Relaxed structures: amorphous Sn45In19Si18W18 oxide

A learned potential made each cell by melting and quenching, and DFT then relaxed it at 0 K.

A cell of the glass, with its volume free (In6O69Si6Sn15W6), relaxed in r2SCAN+rVV10:
102
Lattice="11.0711 0 0 0 11.0711 0 0 0 11.0711" pbc="T T T"
Si 1.132 0.475 0.14
W 8.369 4.635 0.173
O 6.693 7.908 0.246
O 8.402 10.356 0.19
O 9.5 8.084 0.371
O 0.348 10.209 0.637
O 10.029 5.3 0.674
O 3.282 8.389 0.852
O 5.157 1.465 1.034
O 3.904 3.666 0.952
Sn 2.609 5.431 1.085
O 1.186 3.861 1.152
O 1.542 1.322 1.436
O 7.074 4.513 1.411
O 4.561 6.008 1.372
O 1.105 6.946 1.485
Sn 9.759 9.708 1.61
O 5.447 9.888 1.658
Sn 5.145 7.94 1.839
O 9.605 3.154 2.044
O 7.696 1.277 2.333
Sn 5.326 4.262 2.341
Sn 0.045 4.398 2.657
In 1.894 8.49 2.659
O 10.237 0.637 2.803
Si 9.065 1.884 2.9
Sn 6.553 10.84 2.941
O 2.102 5.103 3.023
O 8.308 9.8 2.967
O 6.534 7.066 3.102
O 10.743 8.809 3.164
Sn 1.247 1.061 3.387
O 3.757 7.708 3.364
O 6.293 3.114 3.635
O 10.056 5.7 3.621
O 3.051 1.85 3.721
O 2.037 10.239 3.715
O 0.705 3.02 4.137
O 4.69 4.986 4.117
O 6.052 9.212 4.26
O 5.358 0.53 4.406
O 9.087 2.306 4.473
Sn 3.064 6.094 4.467
O 1.489 7.348 4.562
In 9.703 10.257 4.609
Sn 10.584 7.254 4.679
Si 4.033 1.368 4.874
W 6.938 7.431 4.868
O 8.639 8 4.898
O 0.399 0.477 5.216
Sn 5.993 3.92 5.435
O 7.039 5.701 5.395
O 8.202 0.127 5.582
Si 1.107 3.544 5.664
O 2.335 4.608 5.778
Sn 4.981 9.8 5.836
Sn 1.691 10.055 5.812
O 3.369 0.225 5.864
Si 8.595 1.665 5.896
O 4.424 2.609 5.854
O 10.918 8.992 5.851
O 10.807 4.307 6.108
O 4.137 6.504 6.14
O 7.328 2.61 6.348
O 3.252 8.845 6.333
O 6.153 8.118 6.381
O 10.113 6.678 6.604
O 1.618 2.488 6.831
O 9.599 1.851 7.145
O 5.715 10.9 7.22
O 1.523 7.181 7.42
In 3.51 3.575 7.547
O 5.629 4.108 7.499
W 3.261 7.077 7.624
O 8.408 4.652 7.748
W 10.112 5.119 7.66
O 0.989 10.324 7.767
In 0.278 1.204 7.882
In 10.792 8.429 7.952
Sn 7.2 3.128 8.408
O 3.412 5.505 8.446
O 11.034 3.863 8.612
Si 6.118 0.167 8.703
O 7.338 1.203 8.778
O 3.865 8.294 8.907
O 8.872 8.626 8.868
O 10.356 6.356 9.038
O 4.849 0.905 9.444
O 6.505 9.868 9.501
O 3.025 2.861 9.575
O 0.871 8.364 9.799
O 0.419 1.436 10.057
O 5.883 3.314 10.088
O 8.52 3.267 10.082
In 1.112 3.488 10.246
O 7.824 5.863 10.188
Sn 2.646 9.108 10.236
W 7.842 8.903 10.349
O 1.658 5.619 10.376
O 2.508 11.021 10.478
W 4.566 2.283 10.696
Sn 0.01 6.865 10.881

A cell of the glass, with its volume free (In6O67Si6Sn14W6), relaxed in r2SCAN+rVV10:
99
Lattice="10.848 0 0 0 10.848 0 0 0 10.848" pbc="T T T"
In 5.894 9.78 0.001
Sn 3.442 1.17 0.07
W 0.738 3.682 0.077
Si 6.808 2.08 0.152
O 1.645 2.171 0.175
O 6.243 3.552 0.339
O 9.944 2.98 0.351
O 7.857 6.505 0.745
O 2.642 7.074 1.022
O 3.947 10.232 1.07
O 7.937 1.602 1.188
In 1.984 9.122 1.328
O 3.88 2.57 1.449
O 0.736 4.723 1.572
O 5.887 8.517 1.565
Si 9.15 2.578 1.764
O 8.85 8.594 1.756
O 8.531 4.022 2.126
O 0.267 10.083 2.342
Sn 7.286 7.408 2.501
O 0.386 7.605 2.535
O 6.193 5.602 2.647
Sn 1.738 6.111 2.649
O 10.226 1.913 2.676
Si 10.157 8.82 2.747
O 3.455 4.808 2.793
O 6.259 0.055 2.898
Sn 4.832 9.581 3.047
O 2.507 1.352 3.173
W 3.467 2.885 3.247
O 2.887 9.57 3.351
In 0.645 0.747 3.756
Sn 7.564 4.492 3.773
O 8.449 6.37 3.88
O 2.999 7.112 3.857
O 5.054 2.571 4.015
Sn 4.732 6.084 3.996
O 5.746 7.919 3.987
O 9.351 8.857 4.144
O 7.806 2.514 4.15
O 0.665 5.621 4.394
Sn 6.497 1.064 4.576
O 2.357 3.443 4.632
O 8.498 0.458 4.956
O 9.085 4.173 5.183
O 6.187 5.04 5.186
In 2.3 8.701 5.214
O 4.955 10.822 5.216
O 10.701 2.049 5.281
O 0.674 10.105 5.258
Sn 9.77 6.157 5.384
O 3.802 5.495 5.714
W 9.045 2.277 5.794
Sn 1.874 4.973 5.944
Sn 9.602 9.807 5.913
O 10.092 7.873 6.438
O 7.092 2.011 6.457
O 1.897 7.072 6.492
O 3.541 9.331 6.73
Si 4.191 10.78 6.693
O 3.005 1.08 6.815
O 4.576 3.137 6.919
O 5.828 7.149 6.936
Sn 5.258 5.146 7.013
O 0.1 5.373 6.954
O 9.511 0.671 7.097
O 8.483 5.744 7.12
O 7.804 9.283 7.141
O 2.035 3.58 7.392
O 9.286 3.167 7.513
Si 3.176 2.498 7.581
O 5.341 0.339 7.8
Sn 0.675 7.551 7.959
Sn 5.972 2.233 8.095
W 6.64 8.237 8.091
W 9.512 4.845 8.29
O 0.4 9.508 8.254
O 6.272 4.294 8.526
O 3.891 5.64 8.478
In 8.748 0.297 8.938
O 3.778 2.191 9.121
O 10.135 6.676 9.122
O 7.342 6.978 9.141
O 5.27 8.859 9.072
O 0.297 4.237 9.268
O 2.183 7.42 9.343
O 7.443 1.882 9.448
O 8.537 4.637 9.758
O 7.8 9.478 9.827
Si 0.598 10.134 9.77
O 10.442 0.511 9.976
W 3.292 6.197 10.101
O 2.119 10.509 10.264
Sn 6.735 5.304 10.429
O 2.508 4.674 10.567
In 9.155 7.885 10.592
O 5.02 6.303 10.75
O 5.584 1.003 10.821
O 0.227 8.852 10.753

A cell of the glass, with its volume free (In6O69Si6Sn15W6), relaxed in r2SCAN+rVV10:
102
Lattice="11.0321 0 0 0 11.0321 0 0 0 11.0321" pbc="T T T"
In 5.704 0.115 0.09
O 8.769 9.634 0.183
O 5.469 2.207 0.278
O 6.675 7.402 0.559
O 8.75 1.06 0.662
O 1.323 0.435 0.826
O 9.138 5.494 0.753
Sn 8.608 7.64 0.797
O 0.525 3.754 1.119
Si 8.08 4.229 1.207
O 2.362 7.89 1.159
O 3.962 0.076 1.275
Sn 0.186 5.735 1.45
In 0.718 9.347 1.508
O 6.668 4.891 1.595
O 4.466 6.272 1.595
O 10.535 7.572 1.724
W 8.457 10.681 1.752
W 2.552 0.804 2.037
O 6.629 10.871 1.964
O 3.053 2.653 2.32
Si 3.085 6.895 2.268
O 2.027 5.64 2.38
O 8.274 8.784 2.431
O 10.276 10.578 2.391
O 8.711 3.634 2.591
Si 5.625 5.577 2.613
Sn 1.321 3.529 3.003
O 1.962 10.255 3.021
O 0.651 1.671 3.189
O 10.893 4.861 3.392
O 4.927 4.474 3.543
O 8.733 6.092 3.54
O 6.224 6.795 3.479
O 8.343 0.257 3.676
O 3.495 7.584 3.657
Si 9.3 4.629 3.785
O 3.416 0.965 3.954
Sn 10.427 0.426 4.234
Sn 4.228 2.789 4.227
In 8.68 7.941 4.354
O 4.69 9.88 4.593
O 6.071 1.887 4.703
O 2.355 3.557 4.706
Sn 5.208 7.938 4.727
Sn 6.54 10.958 4.683
O 10.279 9.336 4.804
O 7.004 9.047 4.915
Sn 2.747 10.395 4.959
O 9.246 3.929 5.21
O 1.024 0.31 5.538
O 1.853 8.789 5.649
O 9.552 1.087 5.899
Si 0.273 8.813 5.995
O 10.906 7.223 6.066
O 6.591 4.316 6.24
O 5.303 6.636 6.206
O 7.99 6.962 6.2
O 4.198 2.819 6.273
O 2.069 5.6 6.461
Sn 2.364 3.673 6.74
O 6.484 0.391 6.788
Sn 6.25 2.434 6.838
O 0.469 2.736 6.949
O 3.422 10.94 6.85
W 6.828 5.949 7.047
Sn 9.648 3.682 7.108
Si 0.815 6.359 7.108
Sn 10.954 0.725 7.265
O 5.466 9.085 7.264
O 10.934 9.669 7.368
O 8.173 2.433 7.753
O 10.892 5.207 7.754
O 8.344 5.033 7.994
O 8.118 9.263 8.061
O 1.125 7.433 8.244
W 6.544 10.022 8.256
O 5.52 2.969 8.601
W 3 10.951 8.575
O 1.47 0.83 8.668
O 2.741 3.598 8.686
O 6.338 6.473 8.725
O 9.884 0.497 8.991
O 2.873 9.377 9.321
In 9.89 9.372 9.284
O 4.277 0.83 9.417
O 10.192 3.32 9.406
O 7.04 0.591 9.48
In 9.683 5.502 9.538
Sn 8.599 1.885 9.747
O 3.588 6.822 9.692
O 9.239 7.439 9.916
O 5.78 9.458 9.858
Sn 1.869 7.614 10.048
W 4.458 3.035 10.098
In 1.161 3.483 10.122
Sn 5.326 6.677 10.448
O 0.742 5.834 10.508
O 0.527 9.02 10.508
O 4.839 4.696 10.563
O 2.85 2.544 10.88
O 7.932 3.424 10.87

A cell of the glass, with its volume free (In6O69Si6Sn15W6), relaxed in r2SCAN+rVV10:
102
Lattice="11.1727 0 0 0 11.1727 0 0 0 11.1727" pbc="T T T"
Sn 4.83 6.238 0.087
O 1.219 10.023 0.067
O 6.751 10.477 0.103
O 6.644 7.359 0.441
O 7.023 2.303 0.465
Sn 2.237 3.789 0.614
O 5.88 4.546 0.575
O 3.49 8.902 1.043
O 9.122 4.069 1.099
In 9.535 6.144 1.092
O 3.79 2.801 1.403
O 9.785 10.907 1.439
W 5.594 2.889 1.527
O 8.183 8.827 1.935
O 4.697 6.746 2.112
O 1.499 4.034 2.406
O 5.768 1.282 2.543
O 8.034 5.984 2.476
O 11.069 6.222 2.511
Sn 6.632 7.451 2.48
O 6.179 3.808 2.935
W 9.15 10.219 2.909
Sn 3.728 8.384 3.038
Sn 8.35 4.014 3.075
Si 0.381 4.784 3.241
O 1.805 8.256 3.163
O 5.61 9.073 3.207
O 3.395 10.526 3.202
O 8.18 2.073 3.344
O 10.225 8.921 3.527
O 10.262 3.948 3.624
Si 6.904 1.178 3.731
O 7.491 10.791 3.685
Sn 0.309 7.479 4.078
O 9.908 0.202 4.191
O 3.373 2.017 4.224
O 1.123 5.568 4.523
O 6.808 7.246 4.471
W 3.035 0.32 4.63
O 1.231 11.066 4.586
O 4.311 5.12 4.848
O 7.749 4.806 4.909
O 9.641 6.716 4.908
O 4.103 7.796 5.002
O 6.188 1.606 5.132
Si 10.995 0.206 5.374
In 6.022 9.12 5.423
W 8.067 6.439 5.628
O 4.393 10.604 5.577
In 3.886 3.385 5.723
Si 4.253 6.394 5.833
O 0.638 7.604 6.073
O 11.027 1.546 6.205
O 10.575 4.351 6.202
O 10.729 10.024 6.302
O 7.857 8.243 6.371
O 2.636 0.769 6.598
O 1.961 3.566 6.597
Sn 1.219 5.451 6.56
O 5.666 6.48 6.716
O 7.465 10.85 6.761
O 8.295 2.933 6.858
O 3.027 6.206 6.914
Sn 6.716 1.471 7.061
Si 0.531 8.924 7.062
O 5.121 2.998 7.377
O 8.456 5.727 7.353
O 5.09 9.044 7.428
O 2.03 9.293 7.404
W 9.456 4.085 7.541
Sn 3.656 10.434 7.598
Sn 1.177 1.935 7.681
In 8.669 9.527 7.811
O 0.018 5.694 8.143
O 4.967 0.723 8.184
O 10.666 8.523 8.293
Sn 5.631 7.448 8.494
O 10.751 3.088 8.568
O 0.622 0.33 8.676
Si 4.358 2.213 8.692
O 7.334 1.87 8.938
O 2.775 2.31 8.854
O 7.358 8.323 9.052
O 8.775 4.317 9.453
O 5.777 5.712 9.459
Sn 11.03 6.967 9.617
O 3.396 10.303 9.609
In 6.738 3.892 9.846
O 9.022 10.346 9.818
O 4.992 2.773 10.037
O 1.639 7.672 10.05
O 4.272 7.788 9.999
In 10.981 0.15 10.489
Sn 7.761 0.78 10.52
Sn 10.244 3.485 10.668
W 2.645 9.069 10.674
O 9.553 1.615 10.772
O 11.063 5.38 10.891
O 9.578 7.677 10.865
Sn 7.847 8.847 10.934
O 0.843 2.612 11.096
O 3.038 5.375 11.073

A cell of the glass, with its volume free (In6O69Si6Sn15W6), relaxed in r2SCAN+rVV10:
102
Lattice="11.1713 0 0 0 11.1713 0 0 0 11.1713" pbc="T T T"
O 7.485 7.484 0.042
Sn 5.19 10.545 0.101
O 9.528 5.169 0.224
O 2.882 3.417 0.278
O 2.744 6.757 0.55
In 2.025 10.488 0.595
W 4.221 2.298 0.937
O 8.673 2.551 0.893
O 6.912 9.899 0.897
O 5.264 7.042 0.964
O 5.869 1.035 1.103
Sn 1.851 5.05 1.398
O 3.985 9.614 1.391
O 9.361 7.588 1.613
O 0.252 10.025 1.581
W 7.947 8.781 1.831
Sn 0.12 8.014 1.871
Sn 3.828 7.706 2.121
O 1.254 3.355 2.196
O 4.835 3.419 2.189
O 3.213 1.397 2.329
O 10.673 1.274 2.434
O 0.375 6.073 2.359
O 1.998 8.373 2.466
O 8.888 10.035 2.682
O 3.214 5.741 2.841
Si 0.099 2.637 3.038
O 7.111 3.499 2.973
O 6.968 8.088 3.13
O 10.174 3.789 3.302
Sn 10.72 10.728 3.408
O 10.966 8.649 3.865
W 5.611 3.946 3.956
O 5.612 5.732 3.953
O 1.582 10.775 4.09
O 3.845 8.386 4.222
Sn 2.776 1.338 4.329
O 8.749 5.686 4.305
In 10.836 5.792 4.341
Sn 8.527 3.648 4.447
O 0.775 2.074 4.465
O 3.858 3.415 4.504
Sn 1.815 8.748 4.468
O 8.648 1.717 4.761
Sn 2.92 5.399 4.818
O 4.433 0.45 4.859
O 1.473 6.813 4.949
In 7.151 6.853 4.956
O 1.242 4.382 5.094
O 9.926 10.636 5.342
O 6.587 3.631 5.427
In 4.847 9.785 5.483
O 10.079 3.899 5.928
O 6.373 8.483 5.939
W 0.496 3.088 6.345
O 4.117 5.707 6.292
O 2.324 2.005 6.362
O 9.586 7.54 6.377
O 1.261 9.082 6.37
Sn 8.941 0.919 6.498
Sn 10.476 9.261 6.727
O 7.451 6.073 6.865
O 10.747 1.659 7.052
O 7.299 1.47 7.443
O 5.792 10.442 7.407
Si 8.644 6.853 7.594
O 4.129 8.173 7.61
O 2.986 10.882 7.572
Si 3.064 1.307 7.717
O 4.661 1.679 7.735
O 0.941 4.026 7.778
O 9.268 10.609 7.844
Si 5.967 0.775 8.01
Sn 6.087 8.517 7.998
Sn 3.878 6.176 8.188
In 2.202 9.162 8.304
O 7.979 8.154 8.421
O 11.147 9.305 8.634
O 9.567 6.139 8.699
O 2.078 6.974 8.842
O 3.565 4.445 8.938
O 2.251 1.866 8.976
O 5.615 6.617 9.322
O 6.152 0.477 9.644
O 8.166 3.354 9.564
Sn 1.864 3.689 9.6
W 10.039 10.611 9.723
O 8.849 0.77 10.128
O 5.51 8.928 10.056
O 11.127 3.004 10.269
O 0.382 0.058 10.375
O 2.297 8.87 10.389
In 9.411 7.102 10.486
Si 1.746 7.178 10.46
O 1.224 5.333 10.619
Si 5.93 7.426 10.732
Sn 7.142 1.849 10.817
O 5.432 2.932 10.795
W 9.48 3.533 10.77
O 9.383 9.347 10.768
O 0.242 7.573 11.04
O 3.569 0.619 11.07

A cell of the glass, with its volume free (In8O69Si6Sn15W5), relaxed in r2SCAN+rVV10:
103
Lattice="10.978 0 0 0 10.978 0 0 0 10.978" pbc="T T T"
O 7.059 0.604 0.111
O 1.145 1.964 0.068
Sn 3.028 9.084 0.061
O 6.712 3.534 0.509
O 3.563 7.118 0.543
O 9.883 0.587 0.618
O 3.67 3.812 0.555
O 6.428 6.728 0.748
O 4.888 9.344 0.755
O 8.437 9.298 0.812
W 8.533 4.084 0.918
O 1.27 8.774 0.879
O 10.199 7.545 0.995
O 4.622 1.429 1.287
Sn 8.194 0.124 1.636
In 0.795 0.593 1.584
O 2.777 10.66 1.602
O 9.506 2.915 1.718
In 8.261 7.386 1.821
In 5.091 3.446 2.037
Sn 4.997 7.373 1.996
O 8.218 5.26 2.223
W 4.622 10.767 2.211
W 0.54 7.974 2.37
O 1.633 6.663 2.507
O 6.39 10.564 2.482
O 4.613 5.488 2.745
O 0.056 10.007 2.758
O 6.634 7.632 3.122
O 4.119 8.852 3.076
O 6.663 2.506 3.174
O 8.777 0.719 3.451
O 9.986 7.301 3.475
O 1.22 1.091 3.612
O 4.289 0.519 3.828
O 3.81 3.19 3.915
O 1.346 8.691 4.135
O 8.317 9.272 4.272
Si 0.851 10.385 4.251
Sn 2.855 1.583 4.741
Sn 4.108 5.097 4.656
Si 8.974 10.671 4.7
W 6.808 2.924 4.918
O 6.201 4.569 4.923
O 2.167 5.383 4.961
Si 9.771 6.734 4.995
Sn 6.774 8.214 4.994
In 3.341 8.802 5.013
O 10.544 5.301 5.131
O 10.523 10.598 5.194
O 2.233 10.654 5.226
O 4.925 6.959 5.306
O 8.188 6.676 5.381
O 5.236 9.599 5.553
O 8.427 3.03 5.659
Si 0.947 4.919 5.886
O 5.641 2.074 6.022
O 8.211 0.19 6.066
O 0.909 3.345 6.317
O 10.355 7.627 6.256
O 3.022 2.226 6.658
O 4.236 4.742 6.693
O 2.901 7.618 6.743
O 7.178 8.735 6.901
O 1.004 9.618 7.219
O 1.074 5.628 7.412
Sn 4.631 6.649 7.382
Sn 1.027 7.666 7.473
Sn 5.588 9.917 7.496
In 8.478 7.209 7.596
O 3.621 10.629 7.57
Si 1.601 2.798 7.736
Sn 4.667 3.042 7.672
In 8.742 3.321 7.74
Si 8.449 10.946 7.664
O 9.313 5.254 7.924
O 6.542 6.253 7.861
O 9.351 1.281 8.1
O 1.284 1.224 8.19
O 6.897 0.261 8.261
O 6.673 3.286 8.279
O 9.128 9.675 8.356
W 2.021 10.476 8.434
O 0.162 3.278 8.729
O 4.988 8.404 8.65
O 2.767 3.427 8.756
O 10.786 7.406 9.04
O 4.414 5.783 9.225
O 2.251 8.68 9.183
O 4.833 1.875 9.328
Sn 10.786 5.303 9.258
O 8.295 7.578 9.674
O 0.253 10.45 9.749
In 6.284 7.107 9.775
Sn 10.491 1.492 9.858
Sn 6.77 2.084 9.927
O 8.762 2.777 10.034
O 2.949 10.887 10.058
Sn 9.773 8.89 10.208
In 3.187 1.97 10.628
Sn 3.086 5.406 10.585
O 1.201 5.488 10.587
O 9.484 5.144 10.793
